Relaxed structures from a DFT study of interstitial H at the (113) twin boundary in C54 TiSi2

They can include metastable forms and reference structures, such as a clean host or a free molecule. Learned potentials proposed many of the starting structures, and made any amorphous part.

A periodic cell (HSi96Ti48), relaxed in r2SCAN with the first 20 atoms held:
145
Lattice="9.5151 0 0 3.6002 7.5218 0 0 0 28.5201" pbc="T T T"
Si 4.846 6.03 0.62
Si 9.604 6.03 0.62
Si 2.332 2.714 0.798
Si 7.089 2.714 0.798
Si 7.17 7.119 0.988
Si 11.927 7.119 0.988
Ti 4.736 3.611 1.325
Ti 9.494 3.611 1.325
Ti 1.089 0.76 1.959
Ti 5.847 0.76 1.959
Si 5.851 3.106 26.731
Si 10.609 3.106 26.731
Si 4.641 5.986 26.879
Si 9.398 5.986 26.879
Ti 3.598 1.864 27.319
Ti 8.355 1.864 27.319
Si 1.187 0.91 28.019
Si 5.945 0.91 28.019
Ti 2.397 4.916 28.019
Ti 7.155 4.916 28.019
Si 2.345 4.866 2.133
Si 7.103 4.867 2.133
Si 3.522 1.893 2.762
Si 8.28 1.894 2.762
Si 4.79 5.922 3.015
Si 9.546 5.922 3.014
Si 5.926 3.071 3.509
Si 10.684 3.071 3.51
Ti 7.136 7.051 3.67
Ti 11.894 7.051 3.669
Ti 3.529 4.159 4.305
Ti 8.286 4.159 4.305
Si 1.122 0.717 4.496
Si 5.879 0.716 4.496
Si 5.924 5.317 5.126
Si 10.682 5.316 5.121
Si 3.569 1.809 5.269
Si 8.326 1.81 5.27
Si 3.592 6.426 5.842
Si 8.349 6.426 5.843
Ti 5.928 2.95 6.05
Ti 10.687 2.952 6.051
Ti 2.344 0.051 6.634
Ti 7.101 0.05 6.634
Si 3.529 4.112 6.847
Si 8.283 4.112 6.849
Si 4.698 1.198 7.423
Si 9.454 1.199 7.423
Si 5.972 5.213 7.62
Si 10.721 5.214 7.613
Si 2.398 2.308 8.177
Si 7.154 2.308 8.175
Ti 3.567 6.37 8.387
Ti 8.322 6.367 8.387
Ti 4.75 3.449 8.989
Ti 9.505 3.449 8.989
Si 2.316 0.001 9.183
Si 10.674 7.519 9.179
Si 2.35 4.605 9.759
Si 7.099 4.616 9.8
Si 4.779 1.08 9.939
Si 9.535 1.079 9.94
Si 4.793 5.714 10.518
Si 9.546 5.715 10.514
Ti 2.345 2.27 10.721
Ti 7.103 2.26 10.714
Ti 7.147 6.82 11.322
Ti 11.906 6.816 11.326
Si 4.761 3.443 11.541
Si 9.454 3.446 11.554
Si 1.189 0.461 12.12
Si 5.946 0.456 12.119
Si 2.38 4.441 12.322
Si 7.238 4.417 12.445
Si 3.713 1.528 12.621
Si 8.455 1.528 12.623
Ti 4.703 5.63 13.07
Ti 9.511 5.633 13.054
H 3.51 4.388 13.713
Ti 5.965 2.602 13.757
Ti 10.689 2.614 13.75
Si 7.135 6.614 13.759
Si 11.837 6.721 13.762
Si 3.515 1.488 14.884
Si 8.281 1.508 14.888
Si 6.032 4.818 15.063
Si 10.784 4.815 15.072
Si 5.94 0.398 15.244
Si 1.192 0.402 15.255
Ti 3.64 3.903 15.616
Ti 8.389 3.915 15.603
Ti 7.286 6.763 16.225
Ti 12.043 6.767 16.224
Si 6.023 2.656 16.397
Si 10.783 2.657 16.397
Si 4.847 5.632 17.029
Si 9.604 5.629 17.032
Si 3.573 1.598 17.282
Si 8.33 1.598 17.285
Si 2.44 4.455 17.786
Si 7.191 4.454 17.778
Ti 1.226 0.473 17.938
Ti 5.985 0.47 17.934
Ti 4.835 3.363 18.572
Ti 9.59 3.362 18.573
Si 7.239 6.805 18.762
Si 11.995 6.807 18.762
Si 2.437 2.205 19.393
Si 7.193 2.204 19.395
Si 4.791 5.712 19.538
Si 9.549 5.711 19.538
Si 4.768 1.095 20.109
Si 9.527 1.093 20.111
Ti 2.428 4.57 20.32
Ti 7.186 4.57 20.318
Ti 6.015 7.469 20.9
Ti 10.772 7.469 20.9
Si 4.825 3.408 21.116
Si 9.583 3.408 21.116
Si 3.659 6.323 21.691
Si 8.416 6.323 21.691
Si 2.381 2.307 21.889
Si 7.138 2.307 21.889
Si 5.961 5.208 22.443
Si 10.718 5.209 22.445
Ti 4.786 1.153 22.654
Ti 9.544 1.153 22.655
Ti 3.603 4.068 23.261
Ti 8.361 4.068 23.261
Si 6.035 7.517 23.444
Si 10.792 7.516 23.444
Si 6.004 2.903 24.07
Si 10.761 2.903 24.07
Si 3.576 6.435 24.207
Si 8.334 6.436 24.207
Si 3.555 1.799 24.782
Si 8.312 1.799 24.782
Ti 6.003 5.251 24.978
Ti 10.76 5.251 24.978
Ti 1.203 0.698 25.586
Ti 5.96 0.698 25.587
Si 3.616 4.06 25.83
Si 8.374 4.059 25.83
Si 7.156 7.057 26.373
Si 11.913 7.057 26.373

A periodic cell (HSi96Ti48), relaxed in r2SCAN with the first 20 atoms held:
145
Lattice="9.5151 0 0 3.6002 7.5218 0 0 0 28.5201" pbc="T T T"
Si 4.846 6.03 0.62
Si 9.604 6.03 0.62
Si 2.332 2.714 0.798
Si 7.089 2.714 0.798
Si 7.17 7.119 0.988
Si 11.927 7.119 0.988
Ti 4.736 3.611 1.325
Ti 9.494 3.611 1.325
Ti 1.089 0.76 1.959
Ti 5.847 0.76 1.959
Si 5.851 3.106 26.731
Si 10.609 3.106 26.731
Si 4.641 5.986 26.879
Si 9.398 5.986 26.879
Ti 3.598 1.864 27.319
Ti 8.355 1.864 27.319
Si 1.187 0.91 28.019
Si 5.945 0.91 28.019
Ti 2.397 4.916 28.019
Ti 7.155 4.916 28.019
Si 2.342 4.866 2.134
Si 7.1 4.867 2.134
Si 3.52 1.894 2.763
Si 8.277 1.894 2.763
Si 4.785 5.921 3.015
Si 9.542 5.921 3.015
Si 5.922 3.071 3.511
Si 10.679 3.071 3.511
Ti 7.13 7.051 3.67
Ti 11.888 7.052 3.67
Ti 3.522 4.16 4.307
Ti 8.28 4.16 4.308
Si 1.114 0.716 4.497
Si 5.87 0.717 4.496
Si 5.916 5.318 5.127
Si 10.674 5.318 5.125
Si 3.558 1.809 5.27
Si 8.316 1.81 5.272
Si 3.583 6.427 5.846
Si 8.339 6.426 5.845
Ti 5.916 2.952 6.052
Ti 10.675 2.952 6.053
Ti 2.333 0.051 6.637
Ti 7.089 0.051 6.635
Si 3.512 4.115 6.848
Si 8.272 4.113 6.852
Si 4.684 1.199 7.425
Si 9.441 1.199 7.427
Si 5.958 5.213 7.622
Si 10.709 5.214 7.618
Si 2.382 2.309 8.181
Si 7.139 2.311 8.179
Ti 3.551 6.369 8.395
Ti 8.304 6.368 8.389
Ti 4.733 3.45 8.984
Ti 9.488 3.454 8.997
Si 2.295 0 9.185
Si 7.055 0.002 9.179
Si 2.324 4.611 9.788
Si 7.083 4.615 9.806
Si 4.761 1.079 9.94
Si 9.518 1.084 9.943
Si 4.778 5.71 10.532
Si 9.525 5.727 10.523
Ti 2.32 2.262 10.722
Ti 7.088 2.26 10.717
Ti 7.126 6.82 11.324
Ti 11.881 6.83 11.323
Si 4.71 3.425 11.517
Si 9.45 3.466 11.569
Si 1.165 0.44 12.135
Si 5.936 0.469 12.136
Si 7.212 4.423 12.437
Si 2.359 4.454 12.35
Si 3.676 1.505 12.616
Si 8.463 1.533 12.617
Ti 4.699 5.582 13.095
Ti 9.46 5.655 13.075
Ti 10.706 2.61 13.751
Ti 5.88 2.662 13.769
H 4.303 3.849 13.818
Si 7.075 6.652 13.761
Si 11.838 6.656 13.756
Si 3.507 1.48 14.885
Si 8.292 1.494 14.886
Si 10.818 4.81 15.041
Si 6.108 4.854 15.109
Si 1.19 0.387 15.245
Si 5.952 0.396 15.206
Ti 3.672 3.883 15.632
Ti 8.431 3.892 15.62
Ti 7.337 6.769 16.235
Ti 12.07 6.758 16.215
Si 1.296 2.651 16.398
Si 6.044 2.652 16.397
Si 4.867 5.638 17.029
Si 9.642 5.625 17.023
Si 3.594 1.601 17.284
Si 8.35 1.592 17.28
Si 2.454 4.46 17.786
Si 7.225 4.454 17.779
Ti 1.249 0.47 17.938
Ti 6.003 0.467 17.927
Ti 4.854 3.365 18.571
Ti 9.609 3.36 18.567
Si 7.255 6.803 18.766
Si 12.015 6.804 18.759
Si 2.456 2.205 19.393
Si 7.212 2.199 19.393
Si 4.81 5.713 19.539
Si 9.567 5.71 19.535
Si 4.789 1.092 20.107
Si 9.545 1.093 20.108
Ti 2.446 4.569 20.32
Ti 7.201 4.568 20.317
Ti 6.031 7.47 20.9
Ti 10.789 7.468 20.898
Si 4.839 3.406 21.115
Si 9.598 3.408 21.114
Si 3.674 6.323 21.691
Si 8.431 6.321 21.689
Si 2.393 2.307 21.888
Si 7.15 2.305 21.887
Si 5.975 5.207 22.443
Si 10.732 5.207 22.444
Ti 4.797 1.152 22.654
Ti 9.555 1.153 22.654
Ti 3.615 4.067 23.26
Ti 8.373 4.067 23.259
Si 6.043 7.516 23.444
Si 10.801 7.516 23.443
Si 6.013 2.902 24.069
Si 10.771 2.903 24.069
Si 3.583 6.435 24.207
Si 8.341 6.434 24.206
Si 3.563 1.798 24.781
Si 8.32 1.798 24.781
Ti 6.007 5.251 24.978
Ti 10.764 5.251 24.979
Ti 1.209 0.698 25.586
Ti 5.967 0.697 25.586
Si 3.619 4.059 25.83
Si 8.377 4.059 25.83
Si 7.159 7.057 26.372
Si 11.917 7.058 26.373

A periodic cell (HSi96Ti48), relaxed in r2SCAN with the first 20 atoms held:
145
Lattice="9.5151 0 0 3.6002 7.5218 0 0 0 28.5201" pbc="T T T"
Si 4.846 6.03 0.62
Si 9.604 6.03 0.62
Si 2.332 2.714 0.798
Si 7.089 2.714 0.798
Si 7.17 7.119 0.988
Si 11.927 7.119 0.988
Ti 4.736 3.611 1.325
Ti 9.494 3.611 1.325
Ti 1.089 0.76 1.959
Ti 5.847 0.76 1.959
Si 5.851 3.106 26.731
Si 10.609 3.106 26.731
Si 4.641 5.986 26.879
Si 9.398 5.986 26.879
Ti 3.598 1.864 27.319
Ti 8.355 1.864 27.319
Si 1.187 0.91 28.019
Si 5.945 0.91 28.019
Ti 2.397 4.916 28.019
Ti 7.155 4.916 28.019
Si 2.338 4.869 2.133
Si 7.096 4.869 2.134
Si 3.518 1.899 2.765
Si 8.275 1.9 2.764
Si 4.777 5.926 3.015
Si 9.535 5.925 3.015
Si 5.913 3.078 3.514
Si 10.671 3.079 3.513
Ti 7.121 7.058 3.67
Ti 11.878 7.059 3.669
Ti 3.512 4.17 4.311
Ti 8.269 4.17 4.312
Si 1.102 0.726 4.497
Si 5.86 0.726 4.497
Si 5.904 5.331 5.13
Si 10.661 5.332 5.13
Si 3.543 1.821 5.274
Si 8.3 1.822 5.274
Si 3.566 6.442 5.848
Si 8.323 6.442 5.851
Ti 5.9 2.966 6.054
Ti 10.658 2.967 6.052
Ti 2.313 0.068 6.641
Ti 7.071 0.069 6.641
Si 3.494 4.131 6.855
Si 8.255 4.13 6.856
Si 4.662 1.219 7.431
Si 9.423 1.222 7.429
Si 5.933 5.23 7.624
Si 10.69 5.23 7.624
Si 2.353 2.333 8.185
Si 7.113 2.333 8.185
Ti 3.521 6.391 8.391
Ti 8.282 6.389 8.399
Ti 4.705 3.478 9.003
Ti 9.461 3.484 9.012
Si 2.272 0.023 9.184
Si 7.026 0.022 9.187
Si 2.289 4.648 9.807
Si 7.053 4.643 9.809
Si 4.723 1.111 9.946
Si 9.476 1.118 9.939
Si 4.739 5.745 10.525
Si 9.498 5.746 10.552
Ti 2.289 2.295 10.721
Ti 7.052 2.291 10.72
Ti 7.099 6.855 11.326
Ti 11.862 6.855 11.317
Si 4.68 3.494 11.573
Si 9.433 3.494 11.598
Si 1.132 0.482 12.077
Si 5.897 0.485 12.106
Si 2.379 4.46 12.416
Si 7.136 4.47 12.405
Si 3.659 1.577 12.615
Si 8.406 1.564 12.623
Ti 4.62 5.675 13.079
Ti 9.361 5.705 13.153
Si 11.738 6.705 13.748
Ti 5.937 2.626 13.752
Ti 10.693 2.603 13.752
Si 6.814 6.825 13.751
Si 3.619 1.497 14.889
Si 8.339 1.503 14.889
H 8.516 5.616 14.923
Si 6.026 4.826 15.031
Si 10.869 4.781 15.029
Si 1.175 0.361 15.236
Si 6.006 0.426 15.246
Ti 3.683 3.868 15.648
Ti 8.445 3.908 15.632
Ti 7.426 6.702 16.169
Ti 12.086 6.731 16.207
Si 1.337 2.611 16.397
Si 6.077 2.651 16.399
Si 4.896 5.614 17.023
Si 9.725 5.572 17.092
Si 3.615 1.557 17.285
Si 8.376 1.57 17.293
Si 2.487 4.432 17.793
Si 7.258 4.437 17.794
Ti 1.273 0.444 17.935
Ti 6.038 0.445 17.933
Ti 4.874 3.342 18.568
Ti 9.642 3.334 18.579
Si 7.28 6.78 18.748
Si 12.04 6.782 18.763
Si 2.483 2.179 19.401
Si 7.236 2.183 19.399
Si 4.836 5.693 19.534
Si 9.588 5.687 19.557
Si 4.812 1.068 20.105
Si 9.569 1.074 20.11
Ti 2.47 4.549 20.329
Ti 7.222 4.551 20.324
Ti 6.055 7.45 20.897
Ti 10.812 7.452 20.902
Si 4.861 3.387 21.116
Si 9.618 3.389 21.121
Si 3.696 6.31 21.691
Si 8.445 6.309 21.696
Si 2.409 2.287 21.891
Si 7.168 2.29 21.893
Si 5.988 5.194 22.445
Si 10.749 5.196 22.447
Ti 4.812 1.139 22.656
Ti 9.569 1.139 22.658
Ti 3.629 4.056 23.258
Ti 8.386 4.057 23.261
Si 6.056 7.505 23.445
Si 10.813 7.506 23.447
Si 6.025 2.896 24.07
Si 10.783 2.895 24.071
Si 3.592 6.425 24.208
Si 8.35 6.425 24.21
Si 3.572 1.792 24.78
Si 8.33 1.792 24.781
Ti 6.013 5.244 24.981
Ti 10.771 5.244 24.981
Ti 1.217 0.693 25.586
Ti 5.975 0.693 25.586
Si 3.624 4.055 25.83
Si 8.381 4.055 25.831
Si 7.162 7.056 26.373
Si 11.921 7.056 26.373

A periodic cell (HSi96Ti48), relaxed in r2SCAN with the first 20 atoms held:
145
Lattice="9.5151 0 0 3.6002 7.5218 0 0 0 28.5201" pbc="T T T"
Si 4.846 6.03 0.62
Si 9.604 6.03 0.62
Si 2.332 2.714 0.798
Si 7.089 2.714 0.798
Si 7.17 7.119 0.988
Si 11.927 7.119 0.988
Ti 4.736 3.611 1.325
Ti 9.494 3.611 1.325
Ti 1.089 0.76 1.959
Ti 5.847 0.76 1.959
Si 5.851 3.106 26.731
Si 10.609 3.106 26.731
Si 4.641 5.986 26.879
Si 9.398 5.986 26.879
Ti 3.598 1.864 27.319
Ti 8.355 1.864 27.319
Si 1.187 0.91 28.019
Si 5.945 0.91 28.019
Ti 2.397 4.916 28.019
Ti 7.155 4.916 28.019
Si 2.35 4.867 2.132
Si 7.107 4.866 2.132
Si 3.525 1.892 2.761
Si 8.282 1.893 2.761
Si 4.796 5.922 3.014
Si 9.551 5.923 3.013
Si 5.931 3.07 3.507
Si 10.688 3.07 3.506
Ti 7.143 7.05 3.668
Ti 11.901 7.052 3.666
Ti 3.536 4.158 4.302
Ti 8.293 4.158 4.301
Si 1.132 0.716 4.493
Si 5.889 0.716 4.494
Si 5.934 5.314 5.124
Si 10.693 5.315 5.116
Si 3.581 1.808 5.267
Si 8.338 1.81 5.267
Si 3.603 6.426 5.835
Si 8.361 6.423 5.838
Ti 5.943 2.948 6.048
Ti 10.701 2.951 6.045
Ti 2.358 0.048 6.629
Ti 7.114 0.05 6.629
Si 3.549 4.111 6.844
Si 8.299 4.108 6.845
Si 4.714 1.195 7.423
Si 9.472 1.201 7.419
Si 5.991 5.21 7.618
Si 10.735 5.214 7.601
Si 2.415 2.308 8.165
Si 7.17 2.308 8.175
Ti 3.589 6.371 8.374
Ti 8.342 6.363 8.381
Ti 4.769 3.446 8.99
Ti 9.525 3.449 8.985
Si 2.341 0.002 9.175
Si 10.699 7.518 9.172
Si 2.368 4.606 9.738
Si 7.123 4.61 9.802
Si 4.803 1.075 9.94
Si 9.563 1.083 9.937
Si 4.821 5.721 10.5
Si 9.569 5.717 10.505
Ti 2.379 2.263 10.703
Ti 7.127 2.259 10.715
Ti 7.168 6.806 11.319
Ti 11.931 6.829 11.317
Si 9.501 3.447 11.557
Si 4.736 3.452 11.567
Si 1.223 0.471 12.124
Si 5.975 0.454 12.116
Si 2.466 4.428 12.252
Si 7.284 4.395 12.474
Si 3.743 1.485 12.608
Si 8.485 1.531 12.627
Ti 4.76 5.648 13.028
Ti 9.546 5.631 13.035
Ti 5.957 2.597 13.766
Ti 10.782 2.665 13.768
H 2.828 3.732 13.83
Si 7.182 6.575 13.76
Si 11.916 6.605 13.763
Si 3.543 1.468 14.875
Si 8.254 1.487 14.887
Si 5.987 4.81 15.059
Si 10.729 4.858 15.118
Si 1.201 0.412 15.242
Si 5.951 0.377 15.252
Ti 3.6 3.884 15.639
Ti 8.351 3.913 15.593
Ti 7.251 6.754 16.229
Ti 12.033 6.77 16.233
Si 6.006 2.652 16.402
Si 10.769 2.656 16.407
Si 4.829 5.632 17.032
Si 9.561 5.63 17.052
Si 3.544 1.6 17.275
Si 8.313 1.607 17.285
Si 2.415 4.456 17.797
Si 7.167 4.451 17.779
Ti 1.203 0.472 17.939
Ti 5.963 0.472 17.94
Ti 4.811 3.359 18.574
Ti 9.571 3.363 18.581
Si 7.217 6.807 18.764
Si 11.974 6.808 18.767
Si 2.421 2.202 19.397
Si 7.177 2.203 19.399
Si 4.772 5.709 19.54
Si 9.532 5.71 19.55
Si 4.749 1.094 20.113
Si 9.51 1.096 20.115
Ti 2.411 4.569 20.326
Ti 7.171 4.569 20.32
Ti 5.997 7.469 20.903
Ti 10.755 7.47 20.904
Si 4.812 3.408 21.119
Si 9.569 3.408 21.122
Si 3.643 6.323 21.693
Si 8.398 6.323 21.695
Si 2.369 2.306 21.891
Si 7.125 2.307 21.891
Si 5.948 5.208 22.445
Si 10.704 5.209 22.448
Ti 4.777 1.153 22.658
Ti 9.534 1.152 22.658
Ti 3.592 4.068 23.263
Ti 8.349 4.069 23.264
Si 6.026 7.516 23.446
Si 10.784 7.517 23.447
Si 5.994 2.903 24.072
Si 10.752 2.903 24.071
Si 3.569 6.435 24.209
Si 8.327 6.436 24.21
Si 3.546 1.799 24.784
Si 8.304 1.8 24.784
Ti 5.999 5.251 24.978
Ti 10.756 5.251 24.979
Ti 1.196 0.698 25.587
Ti 5.954 0.698 25.588
Si 3.614 4.06 25.831
Si 8.372 4.06 25.832
Si 7.152 7.057 26.375
Si 11.91 7.057 26.374

A periodic cell (HSi96Ti48), relaxed in r2SCAN with the first 20 atoms held:
145
Lattice="9.5151 0 0 3.6002 7.5218 0 0 0 28.5201" pbc="T T T"
Si 4.846 6.03 0.62
Si 9.604 6.03 0.62
Si 2.332 2.714 0.798
Si 7.089 2.714 0.798
Si 7.17 7.119 0.988
Si 11.927 7.119 0.988
Ti 4.736 3.611 1.325
Ti 9.494 3.611 1.325
Ti 1.089 0.76 1.959
Ti 5.847 0.76 1.959
Si 5.851 3.106 26.731
Si 10.609 3.106 26.731
Si 4.641 5.986 26.879
Si 9.398 5.986 26.879
Ti 3.598 1.864 27.319
Ti 8.355 1.864 27.319
Si 1.187 0.91 28.019
Si 5.945 0.91 28.019
Ti 2.397 4.916 28.019
Ti 7.155 4.916 28.019
Si 2.347 4.866 2.132
Si 7.106 4.867 2.132
Si 3.524 1.891 2.758
Si 8.281 1.891 2.76
Si 4.793 5.921 3.013
Si 9.551 5.92 3.013
Si 5.929 3.07 3.506
Si 10.687 3.069 3.507
Ti 7.14 7.05 3.667
Ti 11.898 7.049 3.668
Ti 3.533 4.157 4.301
Ti 8.291 4.156 4.302
Si 1.125 0.714 4.493
Si 5.886 0.715 4.492
Si 5.93 5.315 5.121
Si 10.687 5.312 5.122
Si 3.571 1.808 5.26
Si 8.334 1.806 5.267
Si 3.6 6.421 5.839
Si 8.358 6.419 5.836
Ti 5.938 2.948 6.043
Ti 10.694 2.946 6.047
Ti 2.352 0.047 6.625
Ti 7.109 0.044 6.627
Si 3.538 4.106 6.843
Si 8.298 4.108 6.845
Si 4.712 1.188 7.396
Si 9.464 1.192 7.421
Si 5.985 5.209 7.612
Si 10.743 5.204 7.615
Si 2.405 2.303 8.171
Si 7.163 2.305 8.166
Ti 3.576 6.36 8.383
Ti 8.336 6.361 8.378
Ti 4.763 3.448 8.983
Ti 9.519 3.439 8.989
Si 5.92 7.514 9.168
Si 10.691 7.516 9.169
Si 2.363 4.604 9.798
Si 7.12 4.61 9.794
Si 4.742 1.082 9.879
Si 9.554 1.074 9.942
Si 4.81 5.71 10.502
Si 9.578 5.691 10.497
Ti 2.366 2.253 10.71
Ti 7.124 2.259 10.698
Ti 7.156 6.816 11.312
Ti 11.929 6.805 11.31
Si 4.749 3.446 11.554
Si 9.503 3.44 11.561
Si 5.947 0.421 11.948
Si 1.204 0.454 12.121
Si 7.276 4.399 12.442
Si 2.516 4.4 12.452
Si 3.739 1.518 12.609
Si 8.462 1.511 12.615
Ti 4.787 5.625 13.028
Ti 9.533 5.67 13.043
H 9.564 7.496 13.603
Ti 5.965 2.605 13.766
Ti 10.721 2.6 13.753
Si 7.154 6.561 13.764
Si 12.005 6.562 13.761
Si 3.566 1.479 14.88
Si 8.261 1.484 14.878
Si 6.012 4.814 15.066
Si 10.779 4.811 15.061
Si 1.196 0.405 15.251
Si 5.97 0.468 15.407
Ti 3.623 3.911 15.586
Ti 8.373 3.915 15.597
Ti 7.266 6.766 16.237
Ti 12.018 6.768 16.229
Si 6.014 2.698 16.433
Si 10.767 2.658 16.394
Si 4.831 5.632 17.031
Si 9.595 5.627 17.039
Si 3.558 1.609 17.285
Si 8.324 1.603 17.285
Si 2.425 4.456 17.774
Si 7.191 4.465 17.791
Ti 1.215 0.474 17.936
Ti 5.973 0.477 17.973
Ti 4.82 3.37 18.587
Ti 9.584 3.365 18.574
Si 7.228 6.815 18.771
Si 11.988 6.808 18.767
Si 2.425 2.207 19.398
Si 7.188 2.217 19.4
Si 4.78 5.717 19.542
Si 9.537 5.71 19.546
Si 4.753 1.105 20.125
Si 9.516 1.098 20.112
Ti 2.421 4.573 20.319
Ti 7.176 4.576 20.326
Ti 6.003 7.474 20.906
Ti 10.761 7.474 20.901
Si 4.819 3.415 21.127
Si 9.575 3.411 21.119
Si 3.648 6.326 21.694
Si 8.406 6.327 21.697
Si 2.374 2.31 21.893
Si 7.132 2.31 21.894
Si 5.953 5.213 22.449
Si 10.711 5.211 22.444
Ti 4.781 1.156 22.662
Ti 9.539 1.155 22.657
Ti 3.596 4.072 23.265
Ti 8.355 4.071 23.264
Si 6.03 7.52 23.448
Si 10.787 7.519 23.445
Si 5.998 2.906 24.073
Si 10.755 2.905 24.072
Si 3.572 6.438 24.209
Si 8.329 6.437 24.21
Si 3.55 1.801 24.786
Si 8.308 1.8 24.784
Ti 6.001 5.253 24.981
Ti 10.758 5.253 24.979
Ti 1.199 0.7 25.588
Ti 5.957 0.699 25.587
Si 3.614 4.061 25.832
Si 8.372 4.06 25.832
Si 7.154 7.058 26.376
Si 11.911 7.057 26.375

A periodic cell (HSi96Ti48), relaxed in r2SCAN with the first 20 atoms held:
145
Lattice="9.5151 0 0 3.6002 7.5218 0 0 0 28.5201" pbc="T T T"
Si 4.846 6.03 0.62
Si 9.604 6.03 0.62
Si 2.332 2.714 0.798
Si 7.089 2.714 0.798
Si 7.17 7.119 0.988
Si 11.927 7.119 0.988
Ti 4.736 3.611 1.325
Ti 9.494 3.611 1.325
Ti 1.089 0.76 1.959
Ti 5.847 0.76 1.959
Si 5.851 3.106 26.731
Si 10.609 3.106 26.731
Si 4.641 5.986 26.879
Si 9.398 5.986 26.879
Ti 3.598 1.864 27.319
Ti 8.355 1.864 27.319
Si 1.187 0.91 28.019
Si 5.945 0.91 28.019
Ti 2.397 4.916 28.019
Ti 7.155 4.916 28.019
Si 2.349 4.866 2.131
Si 7.105 4.866 2.131
Si 3.524 1.889 2.759
Si 8.282 1.89 2.758
Si 4.793 5.92 3.013
Si 9.55 5.921 3.013
Si 5.929 3.068 3.506
Si 10.687 3.069 3.504
Ti 7.14 7.047 3.668
Ti 11.897 7.049 3.667
Ti 3.533 4.154 4.3
Ti 8.291 4.155 4.301
Si 1.127 0.713 4.492
Si 5.883 0.712 4.493
Si 5.931 5.31 5.122
Si 10.688 5.313 5.12
Si 3.575 1.804 5.264
Si 8.329 1.806 5.261
Si 3.6 6.419 5.834
Si 8.358 6.418 5.838
Ti 5.936 2.943 6.045
Ti 10.695 2.947 6.04
Ti 2.352 0.042 6.625
Ti 7.11 0.043 6.625
Si 3.54 4.106 6.843
Si 8.297 4.103 6.843
Si 4.706 1.186 7.416
Si 9.469 1.188 7.4
Si 5.985 5.201 7.614
Si 10.742 5.205 7.612
Si 2.405 2.302 8.161
Si 7.162 2.3 8.166
Ti 3.578 6.36 8.376
Ti 8.334 6.355 8.382
Ti 4.762 3.433 8.985
Ti 9.52 3.444 8.985
Si 5.929 7.513 9.167
Si 10.68 7.511 9.173
Si 2.358 4.609 9.788
Si 7.124 4.599 9.795
Si 4.789 1.065 9.935
Si 9.505 1.084 9.894
Si 4.816 5.673 10.483
Si 9.57 5.701 10.508
Ti 2.368 2.261 10.688
Ti 7.113 2.252 10.7
Ti 7.158 6.8 11.314
Ti 11.923 6.806 11.318
Si 4.743 3.429 11.559
Si 9.512 3.43 11.563
Si 1.205 0.426 11.951
Si 5.958 0.446 12.105
Si 2.511 4.381 12.462
Si 7.278 4.39 12.461
Si 3.699 1.507 12.613
Si 8.441 1.518 12.617
Ti 4.776 5.628 13.009
Ti 9.536 5.632 13.04
H 1.189 0.632 13.671
Ti 1.216 2.539 13.751
Ti 5.961 2.589 13.758
Si 7.205 6.567 13.757
Si 11.95 6.564 13.764
Si 3.572 1.494 14.885
Si 8.254 1.481 14.886
Si 10.772 4.796 15.05
Si 6.007 4.815 15.054
Si 5.949 0.389 15.254
Si 1.23 0.439 15.456
Ti 3.619 3.918 15.599
Ti 8.375 3.912 15.58
Ti 7.251 6.773 16.224
Ti 12.029 6.762 16.228
Si 6.012 2.661 16.4
Si 10.772 2.684 16.418
Si 4.84 5.626 17.05
Si 9.59 5.629 17.027
Si 3.562 1.608 17.292
Si 8.325 1.602 17.289
Si 2.433 4.465 17.79
Si 7.186 4.458 17.775
Ti 5.974 0.474 17.939
Ti 1.218 0.482 17.997
Ti 4.83 3.368 18.579
Ti 9.582 3.368 18.582
Si 7.235 6.81 18.768
Si 11.989 6.815 18.77
Si 2.435 2.22 19.406
Si 7.186 2.208 19.398
Si 9.539 5.717 19.539
Si 4.78 5.711 19.553
Si 4.763 1.099 20.115
Si 9.51 1.107 20.133
Ti 2.42 4.578 20.327
Ti 7.179 4.574 20.32
Ti 6.005 7.476 20.904
Ti 10.761 7.474 20.907
Si 4.819 3.412 21.123
Si 9.577 3.417 21.126
Si 3.649 6.328 21.7
Si 8.409 6.326 21.694
Si 2.376 2.311 21.898
Si 7.133 2.311 21.894
Si 5.955 5.211 22.446
Si 10.711 5.214 22.45
Ti 4.782 1.155 22.659
Ti 9.539 1.157 22.666
Ti 3.598 4.072 23.265
Ti 8.355 4.072 23.265
Si 6.031 7.518 23.447
Si 10.788 7.52 23.449
Si 5.998 2.905 24.073
Si 10.756 2.908 24.074
Si 3.572 6.437 24.212
Si 8.329 6.439 24.21
Si 3.551 1.801 24.784
Si 8.307 1.801 24.787
Ti 6.002 5.253 24.98
Ti 10.759 5.253 24.981
Ti 1.2 0.7 25.588
Ti 5.957 0.699 25.589
Si 3.615 4.06 25.833
Si 8.373 4.061 25.833
Si 7.154 7.058 26.376
Si 11.911 7.058 26.378
